Relaxed structures: amorphous Zr51Ti32La17 oxide

A learned potential made each cell by melting and quenching, and DFT then relaxed it at 0 K.

A cell of the glass, with its volume free (La6O65Ti11Zr17), relaxed in r2SCAN+rVV10:
99
Lattice="10.6645 0 0 0 10.6645 0 0 0 10.6645" pbc="T T T"
O 0.523 5.281 0.167
La 4.825 7.62 0.248
La 6.158 3.521 0.316
O 2.635 8.595 0.326
O 4.645 0.988 0.604
O 9.5 2.967 0.625
O 8.307 5.177 0.636
O 9.811 8.261 0.624
La 6.834 0.056 1.128
O 2.102 2.609 1.093
O 3.12 5.53 1.056
Zr 8.271 7.055 1.366
Zr 3.003 10.46 1.486
La 1.161 7.162 1.614
O 6.809 8.473 1.652
O 0.961 0.503 1.834
Ti 9.211 4.105 2.214
O 5.006 3.67 2.347
O 7.618 3.367 2.459
O 9.822 6.109 2.528
O 4.726 9.715 2.498
O 8.833 0.038 2.733
O 4.6 7.005 2.653
Ti 1.752 2.272 2.902
O 0.161 3.337 2.909
O 3.349 1.191 2.951
O 2.033 9.14 2.99
Zr 3.873 5.172 3.077
O 7.365 6.505 3.141
O 6.306 1.097 3.22
Zr 0.006 10.278 3.455
Zr 6.002 8.159 3.568
O 1.993 6.273 3.684
O 2.491 3.686 3.806
O 10.551 8.269 3.808
Ti 4.638 0.421 4.036
Zr 6.269 3.124 4.038
O 9.211 4.623 4.348
Zr 8.959 6.88 4.442
O 7.97 8.638 4.376
O 1.322 1.017 4.478
Zr 7.77 0.164 4.641
Zr 0.748 4.683 4.559
O 5.277 4.918 4.556
Zr 1.884 8.124 4.802
O 5.884 9.884 4.884
O 7.971 2.196 4.963
O 4.901 1.964 5.128
O 9.72 0.037 5.218
O 3.382 10.069 5.175
O 5.688 7.293 5.387
O 0.085 6.533 5.604
O 0.049 3.154 5.768
Ti 2.128 0.432 6.144
O 3.155 7.329 6.107
Zr 8.701 3.688 6.239
O 1.974 4.857 6.244
Ti 6.119 5.732 6.185
O 8.064 5.838 6.159
O 1.072 9.447 6.24
O 6.559 3.717 6.274
O 2.89 2.163 6.739
O 7.748 10.405 6.819
Zr 4.764 2.886 7.112
La 5.252 9.037 7.071
O 4.604 5.031 7.199
Zr 9.911 10.293 7.158
Zr 1.231 3.234 7.407
O 0.729 1.047 7.47
Ti 3.017 6.053 7.464
Ti 10.363 6.59 7.461
O 9.455 8.268 7.499
O 8.786 2.058 7.733
O 10.187 4.657 7.691
O 5.651 1.103 7.752
O 6.33 6.898 7.791
O 3.262 10.266 7.787
O 1.256 7.092 8.148
Ti 7.479 0.971 8.33
O 2.483 4.607 8.626
O 3.694 7.466 8.679
O 7.716 4.372 8.838
Zr 2.249 8.975 8.961
Ti 7.235 6.14 9.112
O 9.312 6.477 9.144
O 4.384 2.705 9.203
O 0.299 9.488 9.16
O 8.657 10.303 9.226
O 0.634 3.028 9.39
Ti 4.32 0.757 9.476
Ti 9.24 8.48 9.494
O 5.274 9.785 9.596
Zr 9.638 4.361 9.766
O 7.095 1.584 10.033
O 2.515 0.276 10.095
O 7.529 7.831 10.07
O 5.866 5.709 10.278
La 0.126 1.044 10.396
Zr 2.179 4.192 10.555

A cell of the glass, with its volume free (La6O65Ti11Zr17), relaxed in r2SCAN+rVV10:
99
Lattice="10.9132 0 0 0 10.9132 0 0 0 10.9132" pbc="T T T"
O 7.176 7.798 0.015
O 8.269 4.256 0.062
O 5.569 5.34 0.321
O 7.87 0.379 0.351
O 10.055 2.524 0.571
Zr 2.994 1.369 0.936
O 1.864 3.183 0.902
Ti 5.985 3.605 1.078
O 9.624 6.034 1.219
O 4.725 8.354 1.42
O 4.422 2.758 1.453
O 3.035 5.751 1.548
Zr 6.119 6.917 1.522
O 0.683 8.514 1.472
O 3.063 10.21 1.549
O 8.808 9.274 1.577
Zr 9.488 4.077 1.986
Ti 7.814 10.667 2.085
O 7.536 3.196 2.251
Ti 2.284 4.278 2.315
Ti 1.338 9.89 2.562
O 6.175 10.164 2.644
O 1.389 0.831 2.748
O 0.599 4.687 2.762
O 5.571 4.997 2.813
La 9.661 7.522 3.003
Ti 4.183 9.3 3.026
O 7.309 7.212 3.111
O 8.185 0.708 3.645
O 9.886 2.597 3.604
O 2.414 8.979 3.7
O 3.162 3.557 3.767
O 9.028 4.942 3.786
O 10.793 9.764 3.771
O 4.697 7.742 4.014
O 5.718 2.257 4.144
O 4.316 10.747 4.102
Ti 5.048 4.035 4.197
Zr 7.904 2.907 4.355
Zr 10.795 0.979 4.491
Zr 6.336 0.177 4.691
O 1.476 6.81 4.88
Zr 6.594 7.558 5.031
La 0.071 4.536 5.134
O 7.251 9.325 5.099
O 1.019 2.421 5.315
O 6.685 4.333 5.266
La 3.121 1.42 5.395
O 9.877 7.777 5.399
Zr 3.349 6.96 5.539
Zr 0.812 8.756 5.508
O 4.209 5.105 5.566
O 1.333 10.767 5.652
O 7.353 1.494 6.027
O 9.046 3.393 6.189
O 9.907 0.644 6.356
O 7.703 6.614 6.428
O 5.305 10.765 6.445
O 2.712 8.659 6.477
O 5.126 7.831 6.598
O 4.282 2.56 7.088
Zr 7.575 4.583 7.136
Ti 4.181 9.59 7.248
Ti 8.693 1.583 7.305
O 10.706 5.843 7.302
O 2.605 6.015 7.366
Zr 9.412 7.513 7.412
O 0.152 8.778 7.485
Zr 3.887 4.387 7.627
O 3.169 0.129 7.7
O 5.74 5.009 7.921
La 0.855 0.041 8.17
O 1.566 3.719 8.257
O 7.696 2.979 8.395
Ti 1.139 5.47 8.442
O 8.058 8.735 8.355
La 5.501 1.195 8.626
O 8.301 5.852 8.659
La 6.217 7.224 8.721
O 7.967 0.517 8.762
O 10.152 1.972 8.869
O 5.143 9.543 8.885
O 3.615 4.401 9.662
O 9.848 7.499 9.772
O 2.234 9.323 9.775
O 10.72 4.794 9.853
O 1.73 6.495 9.991
O 4.251 7.347 10.029
O 10.429 9.988 10.043
Zr 0.634 2.858 10.091
O 1.796 1.229 10.198
Zr 8.382 2.185 10.248
Zr 8.527 9.506 10.171
Ti 9.223 5.697 10.304
Zr 0.681 8.265 10.439
O 4.375 0.506 10.623
O 6.351 2.512 10.591
Zr 4.009 9.393 10.626
Ti 3.496 5.836 10.689
